Relaxed structures: Fm-3m LiCl(100) on P2/c ScTaO4(110)

6 cells of LiCl(100) on 2 of ScTaO4(110), with [001] along [001]; the film is strained by +0.7% and −2.7% in the plane and +0.9% along its normal. The learned potential PET-MAD placed the film on the substrate, for up to three pairs of terminations. DFT then relaxed up to 6 Å on each side of the interface, with the rest of the substrate held and the rest of the film rigid, and the same atoms of each slab alone.

The interface (48 Cl, 48 Li, 80 O, 20 Sc and 20 Ta atoms), relaxed in r2SCAN+rVV10:
216
Lattice="5.1084 0 0 -0.2442 14.8684 0 0 0 51.84" pbc="T T F"
O 1.364 0.898 6.568
O 1.822 4.347 6.631
O 1.242 8.332 6.568
O 1.7 11.781 6.631
Sc 1.596 6.354 7.201
Sc 1.474 13.788 7.201
Ta 1.345 2.64 7.311
Ta 1.222 10.075 7.311
O 4.725 3.022 7.724
O 4.603 10.456 7.724
O 3.352 6.916 7.822
O 3.229 14.351 7.822
O 2.232 2.359 8.946
O 2.11 9.793 8.946
O 0.611 6.033 8.959
O 0.489 13.467 8.959
Ta 4.027 6.923 9.547
Ta 3.905 14.357 9.547
Sc 4.025 3.192 9.595
Sc 3.903 10.627 9.595
O 4.88 1.213 9.795
O 3.115 5.03 9.83
O 4.758 8.648 9.795
O 2.993 12.464 9.83
O 0.668 3.717 10.646
O 2.382 7.325 10.6
O 0.546 11.152 10.646
O 2.26 14.759 10.6
Sc 1.496 1.682 10.86
Ta 1.472 5.409 10.861
Sc 1.373 9.116 10.86
Ta 1.349 12.844 10.861
O 4.951 6.382 11.391
O 4.829 13.817 11.391
O 3.219 2.675 11.515
O 3.097 10.109 11.515
O 2.223 5.328 12.589
O 2.101 12.762 12.589
O 0.537 1.627 12.689
O 0.415 9.061 12.689
Ta 4.014 2.616 13.225
Sc 3.953 6.332 13.225
Ta 3.892 10.05 13.225
Sc 3.831 13.766 13.225
O 4.777 4.335 13.43
O 4.655 11.769 13.43
O 3.092 0.713 13.462
O 2.97 8.148 13.462
O 2.383 2.98 14.288
O 0.575 6.793 14.321
O 2.261 10.414 14.288
O 0.453 14.227 14.321
Ta 1.46 1.078 14.526
Sc 1.399 4.796 14.525
Ta 1.338 8.512 14.526
Sc 1.277 12.23 14.525
O 4.937 2.066 15.061
O 4.815 9.5 15.061
O 3.13 5.8 15.161
O 3.007 13.234 15.161
O 2.223 0.995 16.255
O 2.101 8.429 16.255
O 0.415 4.729 16.355
O 0.293 12.163 16.355
Sc 3.953 1.999 16.891
Ta 3.892 5.717 16.89
Sc 3.831 9.433 16.891
Ta 3.77 13.151 16.89
O 4.777 0.002 17.095
O 2.97 3.815 17.128
O 4.655 7.436 17.095
O 2.847 11.249 17.128
O 0.575 2.46 17.987
O 2.261 6.082 17.954
O 0.453 9.895 17.987
O 2.139 13.516 17.954
Sc 1.399 0.463 18.191
Ta 1.338 4.179 18.192
Sc 1.277 7.897 18.191
Ta 1.216 11.614 18.192
O 4.815 5.168 18.727
O 4.693 12.602 18.727
O 3.129 1.467 18.827
O 3.007 8.901 18.827
O 2.156 4.131 19.885
O 1.988 11.543 19.907
O 0.367 0.405 20.044
O 0.3 7.832 20.032
Ta 3.782 8.798 20.543
Sc 3.702 12.565 20.536
Ta 3.845 1.379 20.577
Sc 3.887 5.134 20.553
O 4.672 3.065 20.763
O 2.882 6.907 20.811
O 4.547 10.509 20.767
O 2.665 14.334 20.819
O 2.197 1.756 21.579
O 2.137 9.185 21.595
O 0.314 13.01 21.63
O 0.488 5.582 21.662
Sc 1.347 3.604 21.765
Sc 1.168 11.01 21.823
Ta 1.273 7.304 21.923
Ta 1.012 14.745 21.872
O 3.114 4.483 22.443
O 2.938 11.914 22.418
O 4.648 0.721 22.501
O 4.705 8.21 22.482
O 0.611 3.521 23.599
O 2.052 7.224 23.594
O 1.666 14.8 23.625
O 0.42 11.241 23.693
Ta 4.077 4.158 24.015
Ta 3.769 11.565 24.049
Sc 3.6 0.472 24.325
Sc 3.794 7.898 24.267
O 3.235 9.852 24.562
O 3.336 2.623 24.807
O 4.342 5.851 24.796
O 3.572 13.242 24.923
Li 0.073 5.835 26.606
Cl 0.059 8.35 26.589
Li 2.86 3.029 26.723
Li 3.021 13.102 26.824
Cl 3.121 0.627 27.005
Cl 0.395 3.203 27.088
Cl 2.614 5.891 27.237
Cl 0.383 13.157 27.343
Cl 2.812 10.731 27.433
Li 0.517 0.731 27.516
Li 2.818 8.286 27.512
Li 0.318 10.751 27.478
Li 0.358 3.349 29.647
Li 2.807 5.677 29.679
Cl 2.924 3.22 29.761
Cl 0.257 5.781 29.834
Li 0.268 13.173 29.814
Cl 0.445 0.812 29.858
Cl 2.815 8.229 29.876
Cl 0.258 10.628 29.887
Li 2.814 10.783 29.884
Cl 2.812 13.222 29.93
Li 3.008 0.793 30.002
Li 0.257 8.153 30.061
Li 0.412 0.789 32.438
Cl 2.966 0.789 32.438
Cl 0.371 3.267 32.438
Li 2.925 3.267 32.438
Li 0.33 5.745 32.438
Cl 2.884 5.745 32.438
Cl 0.289 8.223 32.438
Li 2.844 8.223 32.438
Li 0.249 10.702 32.438
Cl 2.803 10.702 32.438
Cl 0.208 13.18 32.438
Li 2.762 13.18 32.438
Cl 0.412 0.789 35.003
Li 2.966 0.789 35.003
Li 0.371 3.267 35.003
Cl 2.925 3.267 35.003
Cl 0.33 5.745 35.003
Li 2.884 5.745 35.003
Li 0.289 8.223 35.003
Cl 2.844 8.223 35.003
Cl 0.249 10.702 35.003
Li 2.803 10.702 35.003
Li 0.208 13.18 35.003
Cl 2.762 13.18 35.003
Li 0.412 0.789 37.567
Cl 2.966 0.789 37.567
Cl 0.371 3.267 37.567
Li 2.925 3.267 37.567
Li 0.33 5.745 37.567
Cl 2.884 5.745 37.567
Cl 0.289 8.223 37.567
Li 2.844 8.223 37.567
Li 0.249 10.702 37.567
Cl 2.803 10.702 37.567
Cl 0.208 13.18 37.567
Li 2.762 13.18 37.567
Cl 0.412 0.789 40.132
Li 2.966 0.789 40.132
Li 0.371 3.267 40.132
Cl 2.925 3.267 40.132
Cl 0.33 5.745 40.132
Li 2.884 5.745 40.132
Li 0.289 8.223 40.132
Cl 2.844 8.223 40.132
Cl 0.249 10.702 40.132
Li 2.803 10.702 40.132
Li 0.208 13.18 40.132
Cl 2.762 13.18 40.132
Li 0.422 0.793 42.734
Cl 2.966 0.788 42.668
Cl 0.371 3.266 42.668
Li 2.936 3.271 42.734
Li 0.341 5.749 42.734
Cl 2.884 5.744 42.668
Cl 0.289 8.222 42.668
Li 2.854 8.227 42.734
Li 0.259 10.706 42.734
Cl 2.803 10.7 42.668
Cl 0.208 13.178 42.668
Li 2.773 13.184 42.734
Li 2.969 0.792 45.108
Li 0.374 3.27 45.108
Li 2.888 5.748 45.108
Li 0.293 8.226 45.108
Li 2.806 10.704 45.108
Li 0.211 13.182 45.108
Cl 0.415 0.788 45.289
Cl 2.928 3.267 45.289
Cl 0.334 5.745 45.289
Cl 2.847 8.223 45.289
Cl 0.252 10.701 45.289
Cl 2.766 13.179 45.289

The strained slab of Fm-3m LiCl(100) alone (48 Cl and 48 Li atoms), relaxed in r2SCAN+rVV10:
96
Lattice="5.1084 0 0 -0.2442 14.8684 0 0 0 32" pbc="T T F"
Cl 2.968 0.785 6.998
Cl 0.375 3.261 7
Cl 2.888 5.738 7
Cl 0.295 8.216 7.001
Cl 2.802 10.694 6.992
Cl 0.208 13.174 6.994
Li 0.412 0.788 7.184
Li 2.925 3.264 7.189
Li 0.331 5.739 7.193
Li 2.852 8.222 7.186
Li 0.26 10.692 7.184
Li 2.766 13.179 7.186
Li 2.966 0.786 9.542
Li 0.369 3.26 9.543
Li 2.884 5.744 9.539
Li 0.291 8.222 9.547
Li 2.805 10.695 9.53
Li 0.209 13.176 9.534
Cl 0.412 0.784 9.62
Cl 2.924 3.262 9.621
Cl 0.332 5.74 9.62
Cl 2.845 8.219 9.621
Cl 0.249 10.698 9.617
Cl 2.762 13.173 9.617
Li 0.411 0.785 12.157
Cl 2.966 0.785 12.157
Cl 0.371 3.263 12.157
Li 2.925 3.263 12.157
Li 0.33 5.741 12.157
Cl 2.884 5.741 12.157
Cl 0.289 8.219 12.157
Li 2.844 8.219 12.157
Li 0.249 10.697 12.157
Cl 2.803 10.697 12.157
Cl 0.208 13.175 12.157
Li 2.762 13.175 12.157
Cl 0.411 0.785 14.721
Li 2.966 0.785 14.721
Li 0.371 3.263 14.721
Cl 2.925 3.263 14.721
Cl 0.33 5.741 14.721
Li 2.884 5.741 14.721
Li 0.289 8.219 14.721
Cl 2.844 8.219 14.721
Cl 0.249 10.697 14.721
Li 2.803 10.697 14.721
Li 0.208 13.175 14.721
Cl 2.762 13.175 14.721
Li 0.411 0.785 17.286
Cl 2.966 0.785 17.286
Cl 0.371 3.263 17.286
Li 2.925 3.263 17.286
Li 0.33 5.741 17.286
Cl 2.884 5.741 17.286
Cl 0.289 8.219 17.286
Li 2.844 8.219 17.286
Li 0.249 10.697 17.286
Cl 2.803 10.697 17.286
Cl 0.208 13.175 17.286
Li 2.762 13.175 17.286
Cl 0.411 0.785 19.851
Li 2.966 0.785 19.851
Li 0.371 3.263 19.851
Cl 2.925 3.263 19.851
Cl 0.33 5.741 19.851
Li 2.884 5.741 19.851
Li 0.289 8.219 19.851
Cl 2.844 8.219 19.851
Cl 0.249 10.697 19.851
Li 2.803 10.697 19.851
Li 0.208 13.175 19.851
Cl 2.762 13.175 19.851
Cl 2.966 0.784 22.387
Cl 0.371 3.262 22.387
Cl 2.884 5.74 22.387
Cl 0.289 8.218 22.387
Cl 2.803 10.696 22.387
Cl 0.208 13.174 22.387
Li 0.422 0.789 22.453
Li 2.936 3.267 22.453
Li 0.341 5.745 22.453
Li 2.854 8.223 22.453
Li 0.259 10.701 22.453
Li 2.773 13.179 22.453
Li 2.969 0.787 24.826
Li 0.374 3.265 24.826
Li 2.888 5.743 24.826
Li 0.293 8.221 24.826
Li 2.806 10.699 24.826
Li 0.211 13.177 24.826
Cl 0.415 0.784 25.008
Cl 2.928 3.262 25.008
Cl 0.333 5.74 25.008
Cl 2.847 8.218 25.008
Cl 0.252 10.696 25.008
Cl 2.766 13.174 25.008
